Relaxed structures: ZrGe2 on Ga2AsP(001)

The contact is strained to fit the semiconductor's face, in one or more orientations, and the learned potential PET-MAD chose the terminations. DFT then relaxed each cell, with the semiconductor's middle held.

A periodic cell with two interfaces (As20Ga32Ge24P16Zr16), relaxed in r2SCAN:
108
Lattice="7.8608 0 0 0 7.8615 0 -1.9584 0.0071 36.3421" pbc="T T T"
As 0 1.965 0.719
As 3.93 1.965 0.719
As 0 5.896 0.719
As 3.93 5.896 0.719
Ga 1.965 1.965 2.159
Ga 5.896 1.965 2.159
Ga 1.965 5.896 2.159
Ga 5.896 5.896 2.159
P 1.965 0 3.501
P 5.896 0 3.501
P 1.965 3.931 3.501
P 5.896 3.931 3.501
Ga 0 3.931 4.842
Ga 3.93 3.931 4.842
Ga 0 7.861 4.842
Ga 3.93 7.862 4.842
As 0 1.966 6.278
As 3.93 1.966 6.278
As -0.001 5.896 6.278
As 3.93 5.896 6.278
Ga 1.965 1.967 7.717
Ga 5.895 1.967 7.717
Ga 1.965 5.898 7.717
Ga 5.895 5.898 7.717
P 1.964 0.001 9.064
P 5.894 0.002 9.064
P 1.964 3.933 9.064
P 5.894 3.933 9.064
Ga -0.001 0.004 10.428
Ga 3.929 0.004 10.428
Ga -0.001 3.934 10.428
Ga 3.929 3.934 10.428
As 0.004 1.969 12.048
As 3.934 1.969 12.048
As 0.004 5.9 12.047
As 3.934 5.9 12.047
Zr 1.971 0.003 13.101
Zr 5.901 0.003 13.101
Zr 1.971 3.934 13.101
Zr 5.901 3.934 13.101
Ge 0.006 0.004 15.17
Ge 3.936 0.004 15.17
Ge 1.971 1.969 15.182
Ge 5.902 1.969 15.182
Ge 0.006 3.934 15.17
Ge 3.936 3.934 15.17
Ge 1.971 5.9 15.182
Ge 5.902 5.9 15.182
Zr 0.005 1.97 17.348
Zr 3.936 1.97 17.348
Zr 0.005 5.9 17.348
Zr 3.936 5.9 17.348
Ge 1.971 0.004 18.02
Ge 5.902 0.004 18.02
Ge 1.971 3.935 18.02
Ge 5.902 3.935 18.02
Ge 0.006 0.006 19.778
Ge 3.936 0.006 19.778
Ge 0.006 3.936 19.778
Ge 3.936 3.936 19.778
Zr 1.971 1.971 20.436
Zr 5.902 1.971 20.436
Zr 1.971 5.901 20.436
Zr 5.902 5.901 20.436
Ge 1.972 0.006 22.609
Ge 5.903 0.006 22.609
Ge 0.006 1.971 22.617
Ge 3.937 1.971 22.617
Ge 1.972 3.937 22.609
Ge 5.903 3.937 22.609
Ge 0.006 5.902 22.617
Ge 3.937 5.902 22.617
Zr 0.007 0.006 24.682
Zr 3.937 0.006 24.682
Zr 0.007 3.937 24.682
Zr 3.937 3.937 24.682
As 1.973 1.971 25.741
As 5.903 1.971 25.741
As 1.973 5.902 25.741
As 5.903 5.902 25.741
Ga 0.008 1.971 27.357
Ga 3.938 1.971 27.357
Ga 0.008 5.902 27.357
Ga 3.938 5.902 27.357
P 0.008 0.006 28.72
P 3.937 0.006 28.72
P 0.008 3.937 28.72
P 3.937 3.937 28.72
Ga 1.973 0.007 30.064
Ga 5.903 0.007 30.063
Ga 1.973 3.938 30.064
Ga 5.903 3.938 30.063
As 1.972 1.972 31.5
As 5.902 1.972 31.5
As 1.972 5.903 31.5
As 5.902 5.903 31.5
Ga 0.007 1.972 32.94
Ga 3.937 1.972 32.94
Ga 0.007 5.903 32.94
Ga 3.937 5.903 32.94
P 0.007 0.007 34.282
P 3.937 0.007 34.282
P 0.007 3.938 34.282
P 3.937 3.938 34.282
Ga 1.972 0.007 35.623
Ga 5.902 0.007 35.623
Ga 1.972 3.938 35.623
Ga 5.902 3.938 35.623

A periodic cell with two interfaces (As16Ga30Ge23P17Zr16), relaxed in r2SCAN:
102
Lattice="7.8608 0 0 0 7.8615 0 1.9708 -2.2978 33.9167" pbc="T T T"
As 3.93 1.965 0.719
As 7.861 1.965 0.719
As 3.93 5.896 0.719
As 7.861 5.896 0.719
Ga 1.965 1.965 2.159
Ga 5.896 1.965 2.159
Ga 1.965 5.896 2.159
Ga 5.896 5.896 2.159
P 1.965 0 3.501
P 5.896 0 3.501
P 1.965 3.931 3.501
P 5.896 3.931 3.501
Ga 3.93 0 4.842
Ga 7.861 0 4.842
Ga 3.93 3.931 4.842
Ga 7.861 3.931 4.842
As 3.932 1.918 6.29
As 7.863 1.917 6.289
As 3.933 5.943 6.287
As 7.863 5.944 6.287
Ga 1.967 1.808 7.724
Ga 5.898 1.808 7.724
Ga 1.968 6.115 7.738
Ga 5.897 6.115 7.738
P 1.966 3.949 8.73
P 5.904 3.949 8.73
P 1.969 -0.009 9.402
P 5.902 -0.008 9.402
Ga 3.935 4.521 10.14
Ga 7.866 4.544 10.133
Zr 1.983 2.385 10.794
Zr 5.889 2.385 10.794
Zr 3.937 -0.627 11.302
Zr 7.867 -0.62 11.311
Ge 1.974 5.076 11.924
Ge 5.899 5.076 11.924
Ge 3.936 2.14 12.688
Ge 7.866 2.151 12.66
Ge 1.969 0.394 13.06
Ge 5.904 0.394 13.06
Ge 3.936 5.505 13.686
Ge 7.866 5.498 13.687
Zr 1.969 3.382 14.292
Zr 5.904 3.382 14.291
Zr 3.937 0.2 15.052
Zr 7.868 0.199 15.052
Ge 1.969 5.941 15.587
Ge 5.906 5.94 15.587
Ge 3.937 3.105 16.285
Ge 7.868 3.103 16.284
Ge 1.968 1.4 16.665
Ge 5.905 1.4 16.664
Ge 3.937 6.378 17.361
Ge 7.867 6.366 17.363
Zr 1.975 4.253 17.942
Zr 5.901 4.253 17.943
Zr 3.938 1.109 18.629
Zr 7.867 1.078 18.655
Ge 1.971 -0.977 19.214
Ge 5.903 -0.977 19.214
Ge 7.868 3.911 19.99
Ge 3.938 4 20.02
Ge 1.984 2.204 20.291
Ge 5.891 2.205 20.291
P 7.867 -0.634 20.897
Ge 3.937 -0.626 20.999
Zr 1.911 5.246 21.461
Zr 5.965 5.247 21.461
Zr 7.868 1.768 22.224
Zr 3.937 1.878 22.27
As 1.997 -0.268 23.209
As 5.876 -0.268 23.209
As 1.963 3.537 23.576
As 5.91 3.537 23.576
Ga 3.936 -0.279 24.822
Ga 7.866 -0.27 24.802
Ga 3.936 3.571 25.07
Ga 7.866 3.555 25.07
P 3.935 5.623 26.245
P 7.867 5.624 26.227
P 3.936 1.589 26.337
P 7.867 1.582 26.345
Ga 1.966 5.582 27.605
Ga 5.906 5.582 27.604
Ga 1.972 1.62 27.661
Ga 5.9 1.62 27.661
As 1.971 -0.332 29.075
As 5.901 -0.332 29.075
As 1.971 3.598 29.075
As 5.901 3.598 29.075
Ga 3.936 -0.332 30.514
Ga 7.866 -0.332 30.514
Ga 3.936 3.598 30.514
Ga 7.866 3.598 30.514
P 3.936 1.633 31.856
P 7.866 1.633 31.856
P 3.936 5.564 31.856
P 7.866 5.564 31.856
Ga 1.971 1.633 33.197
Ga 5.901 1.633 33.197
Ga 1.971 5.564 33.197
Ga 5.901 5.564 33.197

A periodic cell with two interfaces (As25Ga45Ge30P25Zr24), relaxed in r2SCAN:
149
Lattice="-7.8608 3.9307 0 -3.9304 -7.8615 0 0.5485 -2.4121 40.014" pbc="T T T"
As -7.861 -5.896 0.719
As -3.93 -5.896 0.719
As -7.861 -1.965 0.719
As -3.93 -1.965 0.719
As -7.861 1.965 0.719
Ga -5.896 -5.896 2.159
Ga -9.826 -1.965 2.159
Ga -5.896 -1.965 2.159
Ga -1.965 -1.965 2.159
Ga -5.896 1.965 2.159
P -9.826 -3.931 3.501
P -5.896 -3.931 3.501
P -1.965 -3.931 3.501
P -5.896 0 3.501
P -1.965 0 3.501
Ga -3.93 -7.861 4.842
Ga -7.861 -3.931 4.842
Ga -3.93 -3.931 4.842
Ga -7.861 0 4.842
Ga -3.93 0 4.842
As -7.877 -5.903 6.223
As -3.963 -5.903 6.296
As -7.861 -1.959 6.297
As -3.854 -1.973 6.28
As -7.889 1.963 6.308
Ga -5.981 -5.967 7.684
Ga -5.824 -1.971 7.664
Ga -9.856 -1.845 7.727
Ga -5.877 1.945 7.651
Ga -1.945 -2.036 7.841
P -9.739 -3.873 8.983
P -5.775 -3.946 9.027
P -2.096 -0.075 9.098
P -5.951 -0.021 9.066
P -1.967 -3.957 9.26
Ga -7.7 -3.226 10.258
Ga -7.831 -0.593 10.496
Ga -4.062 -0.278 10.554
Zr -6.14 -5.947 10.703
Zr -5.561 2.177 10.74
Ga -3.763 -4.514 10.757
Ga -3.487 -7.179 10.855
As -4.469 -2.005 12.356
As -7.743 -4.428 12.517
As -7.125 0.953 12.509
As -5.345 -7.519 12.725
As -2.209 -5.272 12.713
Zr -4.908 -4.789 13.528
Zr -10.5 -3.975 13.549
Zr -7.364 -1.678 13.47
Zr -4.182 0.622 13.476
Zr -1.867 -2.452 13.553
Ge -6.559 -6.009 15.623
Ge -9.302 -5.646 15.609
Ge -6.153 -3.235 15.611
Ge -8.882 -2.862 15.647
Ge -0.25 -1.298 15.641
Ge -3.015 -0.881 15.642
Ge -5.774 -0.521 15.602
Ge -8.521 -0.132 15.642
Ge -3.808 -6.381 15.672
Ge -3.385 -3.622 15.651
Zr -5.369 -7.577 17.802
Zr -2.22 -5.233 17.811
Zr -7.726 -4.444 17.782
Zr -4.592 -2.082 17.805
Zr -6.941 1.057 17.797
Ge -4.978 -4.833 18.457
Ge -10.475 -4.049 18.456
Ge -1.833 -2.473 18.455
Ge -7.334 -1.693 18.464
Ge -4.188 0.669 18.46
Ge -6.547 -6.008 20.235
Ge -3.407 -3.658 20.227
Ge -8.905 -2.876 20.23
Ge -0.257 -1.299 20.227
Ge -5.755 -0.515 20.237
Zr -3.795 -6.408 20.915
Zr -9.297 -5.617 20.887
Zr -6.157 -3.262 20.912
Zr -3.009 -0.905 20.889
Zr -8.512 -0.129 20.878
Ge -1.811 -2.461 23.012
Ge -4.179 0.655 23.045
Ge -6.914 1.034 23.024
Ge -5.369 -7.582 23.061
Ge -2.226 -5.244 23.05
Ge -4.984 -4.818 23.114
Ge -7.746 -4.423 23.084
Ge -10.444 -4.046 23.083
Ge -4.589 -2.098 23.076
Ge -7.35 -1.683 23.054
Zr -6.647 -6.043 25.198
Zr -3.271 -3.598 25.189
Zr -8.92 -2.81 25.242
Zr -0.224 -1.385 25.152
Zr -5.786 -0.472 25.166
P -2.889 -0.924 25.928
P -8.507 -0.103 25.867
P -3.834 -6.33 26.196
P -9.21 -5.779 26.186
P -6.384 -3.078 26.184
Ga -0.488 -2.687 27.833
Zr -5.305 -7.923 27.861
Zr -5.148 -4.62 27.891
Ga -3.078 -2.522 27.936
Ga -7.666 -6.241 27.957
Ga -7.818 -2.472 28.126
Ga -2.595 -6.48 28.292
As -7.356 -0.417 29.429
As -3.542 -0.465 29.486
As -3.322 -8.511 29.583
As -7.359 -4.41 29.639
As -3.283 -4.448 29.735
Ga -5.402 -8.239 30.98
Ga -5.458 -0.444 30.986
Ga -9.309 -4.41 31.146
Ga -5.344 -4.447 31.109
Ga -1.271 -4.365 31.091
P -9.303 -6.389 32.413
P -5.382 -6.374 32.435
P -9.272 -2.406 32.418
P -5.356 -2.415 32.352
P -1.426 -2.363 32.354
Ga -3.391 -6.345 33.743
Ga -7.3 -2.419 33.738
Ga -3.386 -2.408 33.711
Ga -7.347 1.528 33.735
Ga -7.341 -6.353 33.754
As -3.382 -8.308 35.172
As -7.312 -4.378 35.172
As -3.382 -4.378 35.172
As -7.312 -0.447 35.172
As -3.382 -0.447 35.172
Ga -5.347 -8.308 36.612
Ga -9.277 -4.378 36.612
Ga -5.347 -4.378 36.612
Ga -1.417 -4.378 36.612
Ga -5.347 -0.447 36.612
P -9.277 -6.343 37.954
P -5.347 -6.343 37.954
P -9.277 -2.412 37.954
P -5.347 -2.412 37.954
P -1.417 -2.412 37.954
Ga -7.312 -6.343 39.295
Ga -3.382 -6.343 39.295
Ga -7.312 -2.412 39.295
Ga -3.382 -2.412 39.295
Ga -7.312 1.519 39.295
